Relaxed structures: Pnma Ir2Si(010) on P-1 HfZrO4(001) [baddeleyite (001)]

2 cells of Ir2Si(010) on 3 of HfZrO4(001), with [100] along [100]; the film is strained by +1.9% and −2.8% in the plane and +0.4% along its normal. The learned potential PET-MAD placed the film on the substrate, for up to three pairs of terminations. DFT then relaxed up to 6 Å on each side of the interface, with the rest of the substrate held and the rest of the film rigid, and the same atoms of each slab alone.

The interface (24 Hf, 48 Ir, 96 O, 24 Si and 24 Zr atoms), relaxed in r2SCAN+rVV10:
216
Lattice="5.1182 0 0 0.0374 15.5807 0 0 0 46.08" pbc="T T F"
O 2.811 3.72 6.923
O 2.823 8.914 6.923
O 2.836 14.107 6.923
O 5.106 1.075 7.266
O 5.119 6.268 7.266
O 5.131 11.462 7.266
Zr 1.569 5.01 7.819
Zr 1.582 10.203 7.819
Zr 1.594 15.397 7.819
Hf 3.939 2.48 8.1
Hf 3.952 7.673 8.1
Hf 3.964 12.867 8.1
O 0.357 3.677 8.582
O 0.369 8.871 8.582
O 0.382 14.064 8.582
O 2.361 1.356 8.989
O 2.374 6.55 8.989
O 2.386 11.743 8.989
O 2.75 3.999 9.493
O 2.763 9.192 9.493
O 2.775 14.386 9.493
O 4.689 1.725 10.03
O 4.702 6.919 10.03
O 4.714 12.112 10.03
Hf 1.266 2.856 10.405
Hf 1.278 8.049 10.405
Hf 1.291 13.243 10.405
Zr 3.507 0.26 10.786
Zr 3.519 5.453 10.786
Zr 3.532 10.647 10.786
O 0.067 4.308 11.15
O 0.08 9.502 11.15
O 0.092 14.695 11.15
O 1.918 1.36 11.745
O 1.931 6.553 11.745
O 1.943 11.747 11.745
O 2.393 3.861 12.055
O 2.406 9.055 12.055
O 2.418 14.248 12.055
O 4.216 0.894 12.741
O 4.229 6.088 12.741
O 4.241 11.281 12.741
Zr 0.838 4.999 13.016
Zr 0.851 10.193 13.016
Zr 0.863 15.386 13.016
Hf 3.048 2.41 13.444
Hf 3.06 7.604 13.444
Hf 3.073 12.798 13.444
O 4.775 3.48 13.721
O 4.788 8.674 13.721
O 4.8 13.867 13.721
O 1.483 1.296 14.425
O 1.496 6.489 14.425
O 1.508 11.683 14.425
O 1.979 3.943 14.641
O 1.992 9.136 14.641
O 2.004 14.33 14.641
O 3.805 1.758 15.344
O 3.818 6.952 15.344
O 3.83 12.145 15.344
Hf 0.415 2.828 15.622
Hf 0.427 8.021 15.622
Hf 0.44 13.215 15.622
Zr 2.624 0.239 16.049
Zr 2.637 5.433 16.049
Zr 2.649 10.626 16.049
O 4.364 4.344 16.325
O 4.377 9.538 16.325
O 4.389 14.731 16.325
O 1.045 1.368 17.037
O 1.057 6.561 17.037
O 1.069 11.755 17.037
O 1.555 3.859 17.253
O 1.568 9.053 17.253
O 1.58 14.246 17.253
O 3.354 0.883 17.965
O 3.366 6.077 17.965
O 3.379 11.27 17.965
Zr 5.094 4.988 18.24
Zr 5.106 10.182 18.24
Zr 5.119 15.375 18.24
Hf 2.185 2.399 18.668
Hf 2.198 7.593 18.668
Hf 2.21 12.786 18.668
O 3.913 3.469 18.945
O 3.925 8.663 18.945
O 3.938 13.856 18.945
O 0.621 1.284 19.649
O 0.633 6.478 19.649
O 0.646 11.672 19.649
O 1.117 3.932 19.865
O 1.129 9.125 19.865
O 1.142 14.319 19.865
O 2.943 1.747 20.568
O 2.955 6.941 20.568
O 2.968 12.134 20.568
Hf 4.67 2.817 20.846
Hf 4.683 8.01 20.846
Hf 4.695 13.204 20.846
Zr 1.762 0.228 21.273
Zr 1.774 5.421 21.273
Zr 1.787 10.615 21.273
O 3.502 4.333 21.549
O 3.514 9.526 21.549
O 3.527 14.72 21.549
O 0.199 1.356 22.24
O 0.204 6.552 22.244
O 0.216 11.743 22.241
O 0.689 3.859 22.518
O 0.695 9.051 22.528
O 0.708 14.243 22.525
O 2.522 0.894 23.164
O 2.513 6.079 23.181
O 2.538 11.288 23.156
Zr 4.211 4.962 23.489
Zr 4.23 10.17 23.482
Zr 4.254 15.361 23.489
Hf 1.341 2.376 23.877
Hf 1.313 7.553 23.897
Hf 1.332 12.745 23.892
O 3.053 3.476 24.231
O 3.036 8.679 24.208
O 3.039 13.886 24.208
O 4.935 1.258 24.806
O 4.915 6.417 24.817
O 4.933 11.617 24.803
O 0.289 3.852 25.226
O 0.274 14.264 25.247
O 0.284 9.059 25.25
O 2.158 1.651 25.75
O 2.178 11.983 25.732
O 2.123 6.875 25.784
Hf 3.842 2.687 26.134
Hf 3.74 8.016 26.098
Hf 3.778 13.133 26.078
Zr 1.047 0.196 26.512
Zr 0.968 5.352 26.472
Zr 1.022 10.556 26.545
O 2.785 4.315 26.868
O 2.915 9.63 26.886
O 2.706 14.581 26.935
O 4.565 1.213 27.3
O 4.647 6.643 27.298
O 4.897 11.99 27.27
Si 2.699 4.038 28.606
Ir 3.567 1.939 29.021
Si 5.023 6.61 28.964
Ir 3.379 9.464 29.029
Ir 0.362 4.251 29.082
Ir 2.851 14.225 29.055
Ir 1.028 0.897 29.249
Ir 2.458 6.388 29.226
Ir 0.878 8.794 29.211
Ir 0.339 11.528 29.211
Si 0.082 14.272 29.24
Si 2.667 11.771 29.261
Si 4.626 2.546 31.03
Si 2.074 0.104 31.127
Ir 1.884 2.719 31.088
Ir 4.298 7.684 31.054
Si 1.965 7.92 31.13
Si 4.585 10.218 31.056
Ir 1.203 13.348 31.136
Ir 3.67 4.837 31.168
Ir 3.761 12.636 31.157
Ir 4.426 15.472 31.204
Ir 1.115 5.568 31.291
Ir 1.858 10.509 31.254
Ir 0.93 0.971 33.098
Ir 3.484 1.727 33.095
Si 2.552 4.055 33.118
Ir 0.901 8.722 33.103
Ir 3.498 9.479 33.131
Si 2.619 11.833 33.147
Si 0.052 14.178 33.137
Ir 0.192 3.841 33.151
Si 5.077 6.404 33.153
Ir 2.74 6.602 33.19
Ir 0.213 11.657 33.169
Ir 2.772 14.371 33.183
Si 2.003 0.144 35.134
Si 4.569 2.502 35.133
Ir 1.847 2.695 35.123
Ir 4.419 7.745 35.123
Si 2.022 7.934 35.134
Si 4.588 10.292 35.133
Ir 1.865 10.486 35.123
Ir 4.438 15.535 35.123
Ir 3.67 4.845 35.151
Ir 1.11 5.59 35.151
Ir 3.689 12.635 35.151
Ir 1.129 13.381 35.151
Ir 0.908 0.98 37.126
Ir 3.468 1.668 37.122
Ir 0.178 3.795 37.097
Ir 2.74 6.639 37.09
Ir 0.926 8.77 37.126
Ir 3.487 9.458 37.122
Ir 0.197 11.585 37.097
Ir 2.758 14.43 37.09
Si 2.561 4.014 37.155
Si 5.121 6.418 37.156
Si 2.58 11.805 37.155
Si 5.139 14.208 37.156
Ir 1.839 2.685 39.075
Ir 3.653 4.838 39.07
Ir 1.094 5.587 39.066
Ir 4.409 7.75 39.074
Ir 1.858 10.476 39.075
Ir 3.672 12.629 39.07
Ir 1.113 13.377 39.066
Ir 4.428 15.541 39.074
Si 1.964 0.063 39.161
Si 4.532 2.567 39.162
Si 1.983 7.854 39.161
Si 4.551 10.357 39.162

The strained slab of Pnma Ir2Si(010) alone (48 Ir and 24 Si atoms), relaxed in r2SCAN+rVV10:
72
Lattice="5.1182 0 0 0.0374 15.5807 0 0 0 24" pbc="T T F"
Si 2.543 3.925 6.966
Si 5.113 6.464 6.964
Si 2.562 11.715 6.966
Si 5.132 14.254 6.964
Ir 0.851 0.914 7.067
Ir 3.41 1.682 7.064
Ir 0.132 3.844 7.076
Ir 2.703 6.537 7.077
Ir 0.87 8.704 7.066
Ir 3.429 9.472 7.064
Ir 0.151 11.634 7.076
Ir 2.721 14.328 7.077
Si 1.947 0.118 8.983
Si 4.513 2.47 8.982
Ir 3.599 4.831 9.005
Ir 1.041 5.548 9.002
Si 1.966 7.909 8.983
Si 4.532 10.26 8.982
Ir 3.618 12.622 9.005
Ir 1.059 13.339 9.002
Ir 1.757 2.697 9.05
Ir 4.329 7.685 9.052
Ir 1.776 10.487 9.051
Ir 4.348 15.476 9.052
Ir 0.826 0.908 10.984
Ir 3.386 1.685 10.983
Ir 0.098 3.833 11.019
Si 2.475 4.033 10.995
Si 5.04 6.348 10.994
Ir 2.662 6.548 11.019
Ir 0.844 8.698 10.984
Ir 3.405 9.475 10.983
Ir 0.117 11.623 11.019
Si 2.494 11.823 10.995
Si 5.059 14.138 10.994
Ir 2.681 14.338 11.019
Si 1.909 0.116 12.996
Si 4.475 2.473 12.995
Ir 1.752 2.667 12.986
Ir 3.576 4.817 13.013
Ir 1.016 5.562 13.014
Ir 4.324 7.717 12.986
Si 1.928 7.906 12.996
Si 4.493 10.264 12.995
Ir 1.771 10.457 12.986
Ir 3.595 12.607 13.013
Ir 1.034 13.352 13.014
Ir 4.343 15.507 12.986
Ir 0.813 0.952 14.989
Ir 3.374 1.64 14.985
Ir 0.084 3.767 14.96
Si 2.467 3.986 15.018
Si 5.027 6.39 15.018
Ir 2.645 6.611 14.953
Ir 0.832 8.742 14.989
Ir 3.393 9.43 14.985
Ir 0.102 11.557 14.96
Si 2.486 11.776 15.018
Si 5.045 14.18 15.018
Ir 2.664 14.401 14.953
Ir 1.745 2.657 16.938
Ir 3.559 4.81 16.933
Ir 1 5.559 16.928
Ir 4.315 7.722 16.937
Ir 1.764 10.447 16.938
Ir 3.577 12.601 16.933
Ir 1.019 13.349 16.928
Ir 4.333 15.512 16.937
Si 1.87 0.035 17.023
Si 4.438 2.538 17.025
Si 1.888 7.825 17.023
Si 4.456 10.329 17.025

The interface (24 Hf, 48 Ir, 96 O, 24 Si and 24 Zr atoms), relaxed in r2SCAN+rVV10:
216
Lattice="5.1182 0 0 0.0374 15.5807 0 0 0 46.08" pbc="T T F"
O 3.239 4.133 6.929
O 3.251 9.326 6.929
O 3.264 14.52 6.929
O 0.469 1.612 7.25
O 0.481 6.806 7.25
O 0.494 11.999 7.25
Hf 2.005 2.866 7.853
Hf 2.018 8.06 7.853
Hf 2.03 13.253 7.853
Zr 4.379 0.219 8.058
Zr 4.391 5.413 8.058
Zr 4.404 10.606 8.058
O 0.769 4.178 8.594
O 0.782 9.371 8.594
O 0.794 14.565 8.594
O 2.803 1.336 8.989
O 2.816 6.529 8.989
O 2.828 11.723 8.989
O 3.156 3.843 9.512
O 3.169 9.036 9.512
O 3.181 14.23 9.512
O 5.11 0.973 10.029
O 5.123 6.166 10.029
O 5.135 11.36 10.029
Zr 1.675 5.004 10.422
Zr 1.688 10.198 10.422
Zr 1.7 15.391 10.422
Hf 3.931 2.415 10.805
Hf 3.944 7.608 10.805
Hf 3.956 12.802 10.805
O 0.477 3.546 11.169
O 0.489 8.74 11.169
O 0.502 13.933 11.169
O 2.355 1.329 11.756
O 2.368 6.522 11.756
O 2.38 11.716 11.756
O 2.816 3.974 12.073
O 2.829 9.168 12.073
O 2.841 14.361 12.073
O 4.668 1.769 12.744
O 4.68 6.963 12.744
O 4.693 12.156 12.744
Hf 1.277 2.839 13.021
Hf 1.29 8.033 13.021
Hf 1.302 13.226 13.021
Zr 3.487 0.25 13.449
Zr 3.499 5.444 13.449
Zr 3.512 10.637 13.449
O 0.108 4.355 13.724
O 0.121 9.549 13.724
O 0.133 14.742 13.724
O 1.907 1.379 14.436
O 1.92 6.572 14.436
O 1.932 11.766 14.436
O 2.418 3.871 14.652
O 2.43 9.064 14.652
O 2.443 14.258 14.652
O 4.216 0.894 15.364
O 4.229 6.088 15.364
O 4.241 11.281 15.364
Zr 0.838 4.999 15.64
Zr 0.851 10.193 15.64
Zr 0.863 15.386 15.64
Hf 3.048 2.41 16.067
Hf 3.06 7.604 16.067
Hf 3.073 12.798 16.067
O 4.775 3.48 16.345
O 4.788 8.674 16.345
O 4.8 13.867 16.345
O 1.483 1.296 17.048
O 1.496 6.489 17.048
O 1.508 11.683 17.048
O 1.979 3.943 17.264
O 1.992 9.136 17.264
O 2.004 14.33 17.264
O 3.805 1.758 17.968
O 3.818 6.952 17.968
O 3.83 12.145 17.968
Hf 0.415 2.828 18.245
Hf 0.427 8.021 18.245
Hf 0.44 13.215 18.245
Zr 2.624 0.239 18.673
Zr 2.637 5.433 18.673
Zr 2.649 10.626 18.673
O 4.364 4.344 18.948
O 4.377 9.538 18.948
O 4.389 14.731 18.948
O 1.045 1.368 19.66
O 1.057 6.561 19.66
O 1.069 11.755 19.66
O 1.555 3.859 19.876
O 1.568 9.053 19.876
O 1.58 14.246 19.876
O 3.354 0.883 20.588
O 3.366 6.077 20.588
O 3.379 11.27 20.588
Zr 5.094 4.988 20.863
Zr 5.106 10.182 20.863
Zr 5.119 15.375 20.863
Hf 2.185 2.399 21.291
Hf 2.198 7.593 21.291
Hf 2.21 12.786 21.291
O 3.913 3.469 21.569
O 3.925 8.663 21.569
O 3.938 13.856 21.569
O 0.63 1.276 22.248
O 0.644 6.468 22.251
O 0.663 11.663 22.25
O 1.105 3.924 22.544
O 1.127 9.116 22.525
O 1.133 14.311 22.535
O 2.963 1.714 23.158
O 2.969 6.918 23.181
O 2.998 12.11 23.167
Hf 4.644 2.824 23.488
Hf 4.661 8.025 23.49
Hf 4.684 13.21 23.493
Zr 1.752 0.249 23.897
Zr 1.761 5.446 23.913
Zr 1.815 10.619 23.887
O 3.468 4.287 24.249
O 3.52 9.504 24.244
O 3.493 14.675 24.224
O 0.235 1.403 24.812
O 0.246 6.602 24.825
O 0.281 11.761 24.819
O 0.746 9.123 25.226
O 0.701 3.922 25.28
O 0.711 14.292 25.266
O 2.586 1.014 25.744
O 2.565 6.146 25.804
O 2.609 11.354 25.771
Zr 4.212 15.419 26.145
Zr 4.164 4.969 26.18
Zr 4.306 10.299 26.175
Hf 1.418 2.422 26.512
Hf 1.405 7.652 26.471
Hf 1.481 12.789 26.506
O 3.237 3.369 26.924
O 3.175 8.695 26.892
O 3.069 13.986 26.943
O 0.15 1.071 27.282
O 5.072 6.442 27.295
O 4.996 11.828 27.312
Si 3.085 9.006 28.619
Ir 3.778 3.629 29.019
Si 0.285 6.466 28.97
Ir 3.991 11.099 29.028
Ir 3.248 14.414 29.033
Ir 0.761 8.814 29.083
Ir 0.71 1.564 29.212
Ir 1.267 4.284 29.195
Ir 2.862 6.65 29.23
Ir 1.459 12.139 29.248
Si 0.479 14.337 29.218
Si 3.04 1.304 29.259
Si 5.043 10.498 31.038
Ir 4.125 0.412 31.141
Si 4.957 2.832 31.065
Si 2.357 5.115 31.126
Ir 4.691 5.35 31.051
Ir 2.301 10.324 31.089
Si 2.499 12.944 31.124
Ir 1.6 15.279 31.11
Ir 4.073 8.205 31.169
Ir 4.814 13.157 31.19
Ir 2.229 2.541 31.261
Ir 1.512 7.476 31.288
Si 2.989 1.212 33.138
Ir 3.879 3.569 33.133
Ir 1.283 4.329 33.104
Si 2.96 8.993 33.117
Ir 3.902 11.325 33.092
Ir 1.351 12.083 33.092
Si 0.448 14.454 33.125
Ir 0.581 1.385 33.166
Ir 3.136 6.444 33.183
Si 0.354 6.648 33.152
Ir 0.599 9.207 33.151
Ir 3.168 14.261 33.172
Ir 4.051 0.411 35.147
Ir 2.241 2.565 35.119
Si 4.963 2.755 35.13
Si 2.41 5.112 35.129
Ir 4.806 5.306 35.119
Ir 1.511 7.455 35.147
Ir 4.069 8.201 35.147
Ir 2.26 10.355 35.119
Si 4.981 10.545 35.13
Si 2.429 12.902 35.129
Ir 4.825 13.096 35.119
Ir 1.53 15.246 35.147
Ir 0.562 1.46 37.086
Ir 3.867 3.591 37.122
Ir 1.309 4.279 37.118
Ir 3.137 6.406 37.093
Ir 0.581 9.25 37.086
Ir 3.886 11.381 37.122
Ir 1.328 12.069 37.118
Ir 3.156 14.196 37.093
Si 2.943 1.238 37.152
Si 0.403 6.625 37.151
Si 2.962 9.028 37.152
Si 0.421 14.415 37.151
Ir 4.035 0.407 39.062
Ir 2.232 2.571 39.07
Ir 4.799 5.296 39.071
Ir 1.494 7.449 39.066
Ir 4.054 8.198 39.062
Ir 2.251 10.361 39.07
Ir 4.818 13.086 39.071
Ir 1.513 15.239 39.066
Si 4.923 2.674 39.157
Si 2.373 5.177 39.158
Si 4.942 10.464 39.157
Si 2.392 12.967 39.158
